Relaxed structures: I4/mmm In(101) on Pm-3m Ni3Si(111)

9 cells of In(101) on 4 of Ni3Si(111), with [1-1-1] along [10-1]; the film is strained by −1.4% and −2.0% in the plane and +2.9% along its normal. The learned potential PET-MAD placed the film on the substrate, for up to three pairs of terminations. DFT then relaxed up to 6 Å on each side of the interface, with the rest of the substrate held and the rest of the film rigid, and the same atoms of each slab alone.

The interface (In45Ni72Si24), relaxed in r2SCAN+rVV10:
141
Lattice="9.7804 0 0 -4.8902 8.4701 0 0 0 38.4" pbc="T T F"
Ni 0.002 1.432 7.498
Si 2.444 1.417 7.507
Ni 4.892 1.432 7.498
Si 7.334 1.417 7.507
Ni -1.203 3.525 7.503
Ni 1.215 3.525 7.496
Ni 3.687 3.525 7.503
Ni 6.105 3.525 7.496
Ni -2.443 5.667 7.498
Si -0.001 5.652 7.507
Ni 2.447 5.667 7.498
Si 4.889 5.652 7.507
Ni -3.648 7.76 7.503
Ni -1.23 7.761 7.496
Ni 1.242 7.76 7.503
Ni 3.66 7.761 7.496
Si 0.004 2.826 9.443
Si 4.894 2.826 9.443
Si -2.441 7.061 9.443
Si 2.449 7.061 9.443
Ni 1.216 0.71 9.482
Ni 3.663 0.707 9.477
Ni 6.106 0.71 9.482
Ni 8.553 0.707 9.477
Ni 2.444 2.828 9.48
Ni 7.334 2.828 9.48
Ni -1.229 4.945 9.482
Ni 1.218 4.942 9.477
Ni 3.661 4.945 9.482
Ni 6.108 4.942 9.477
Ni -0.001 7.063 9.48
Ni 4.889 7.063 9.48
Si 0.001 0.002 11.463
Ni 2.443 -0.001 11.453
Si 4.891 0.002 11.463
Ni 7.333 -0.001 11.453
Ni -1.222 2.117 11.453
Ni 1.22 2.121 11.455
Ni 3.668 2.117 11.453
Ni 6.111 2.121 11.455
Si -2.444 4.237 11.463
Ni -0.002 4.234 11.453
Si 2.446 4.237 11.463
Ni 4.888 4.234 11.453
Ni -3.667 6.352 11.453
Ni -1.225 6.356 11.455
Ni 1.223 6.352 11.453
Ni 3.666 6.356 11.455
Si 2.442 1.413 13.416
Si 7.331 1.413 13.414
Ni 3.657 3.506 13.445
Ni 6.115 3.509 13.439
Si -0.003 5.648 13.415
Si 4.886 5.648 13.374
Ni -2.424 5.654 13.441
Ni 2.421 5.654 13.446
Ni -3.655 7.781 13.445
Ni 3.647 7.782 13.444
Ni -0.002 1.422 13.479
Ni 4.889 1.409 13.477
Ni -1.218 3.524 13.477
Ni 1.21 3.526 13.48
Ni -1.222 7.769 13.476
Ni 1.216 7.766 13.48
Ni 3.67 4.947 15.349
Ni 6.098 4.945 15.338
Ni 4.88 7.048 15.348
Ni 1.23 0.719 15.463
Ni 3.648 0.718 15.479
Ni 6.122 0.714 15.484
Ni 8.537 0.721 15.461
Ni 2.435 2.806 15.467
Si 4.883 2.81 15.477
Ni 7.329 2.805 15.459
Ni -1.21 4.946 15.46
Ni 1.198 4.95 15.464
Ni -0.006 7.043 15.481
Si -2.439 7.066 15.474
Si 2.429 7.066 15.491
Si -0.005 2.825 15.577
Si 7.282 4.263 17.242
Si 4.888 8.409 17.248
Si 2.489 4.262 17.252
Ni 4.891 4.251 17.335
Ni 6.093 6.335 17.33
Si -0.005 8.468 17.331
Ni 3.683 6.336 17.355
Ni 1.228 2.107 17.596
Ni 3.664 2.135 17.563
Ni 6.107 2.135 17.569
Ni 8.533 2.12 17.582
Ni -0.013 4.255 17.594
Ni -1.247 6.344 17.559
Ni 1.232 6.35 17.566
Ni -2.466 8.455 17.552
Ni 2.459 8.46 17.565
In 4.836 3.631 19.744
In -3.208 6.662 19.742
In -0.045 1.035 19.801
In -1.583 3.694 19.815
In 1.516 3.703 19.805
In 3.122 6.656 19.755
In 6.528 0.947 19.872
In 3.159 0.964 19.862
In -0.031 6.502 19.868
In 4.833 3.808 22.698
In -3.318 6.625 22.7
In 3.214 6.595 22.703
In -0.091 0.971 22.777
In 3.175 0.998 22.803
In 6.424 0.97 22.82
In -1.722 3.806 22.789
In 1.541 3.801 22.777
In -0.084 6.633 22.814
In 0.104 0.956 25.781
In 3.364 0.956 25.781
In 6.624 0.956 25.781
In -1.526 3.779 25.781
In 1.734 3.779 25.781
In 4.994 3.779 25.781
In -3.156 6.603 25.781
In 0.104 6.603 25.781
In 3.364 6.603 25.781
In 1.756 0.021 28.509
In 5.017 0.021 28.509
In 8.277 0.021 28.509
In 0.126 2.845 28.509
In 3.386 2.845 28.509
In 6.647 2.845 28.509
In -1.504 5.668 28.509
In 1.756 5.668 28.509
In 5.017 5.668 28.509
In 1.777 1.919 31.266
In 5.037 1.919 31.266
In 8.297 1.919 31.266
In 0.147 4.742 31.266
In 3.407 4.742 31.266
In 6.667 4.742 31.266
In -1.483 7.566 31.266
In 1.777 7.566 31.266
In 5.037 7.566 31.266

The strained slab of I4/mmm In(101) alone (In45), relaxed in r2SCAN+rVV10:
45
Lattice="9.7804 0 0 -4.8902 8.4701 0 0 0 24" pbc="T T F"
In 1.503 1.951 6.426
In 4.763 1.951 6.426
In 8.024 1.951 6.426
In -0.127 4.774 6.426
In 3.133 4.774 6.426
In 6.393 4.774 6.426
In -1.757 7.598 6.426
In 1.503 7.598 6.426
In 4.763 7.598 6.426
In 0.164 0.852 9.206
In 3.424 0.852 9.206
In 6.684 0.852 9.206
In -1.466 3.675 9.206
In 1.794 3.675 9.206
In 5.054 3.675 9.206
In -3.096 6.498 9.206
In 0.164 6.498 9.206
In 3.424 6.498 9.206
In 0.095 2.789 11.982
In 3.355 2.789 11.982
In 6.615 2.789 11.982
In -1.536 5.613 11.982
In 1.725 5.613 11.982
In 4.985 5.613 11.982
In -3.166 8.436 11.982
In 0.095 8.436 11.982
In 3.355 8.436 11.982
In 1.747 1.855 14.71
In 5.007 1.855 14.71
In 8.267 1.855 14.71
In 0.117 4.678 14.71
In 3.377 4.678 14.71
In 6.637 4.678 14.71
In -1.513 7.501 14.71
In 1.747 7.501 14.71
In 5.007 7.501 14.71
In 0.138 0.929 17.467
In 3.398 0.929 17.467
In 6.658 0.929 17.467
In -1.492 3.752 17.467
In 1.768 3.752 17.467
In 5.028 3.752 17.467
In -3.122 6.575 17.467
In 0.138 6.575 17.467
In 3.398 6.575 17.467
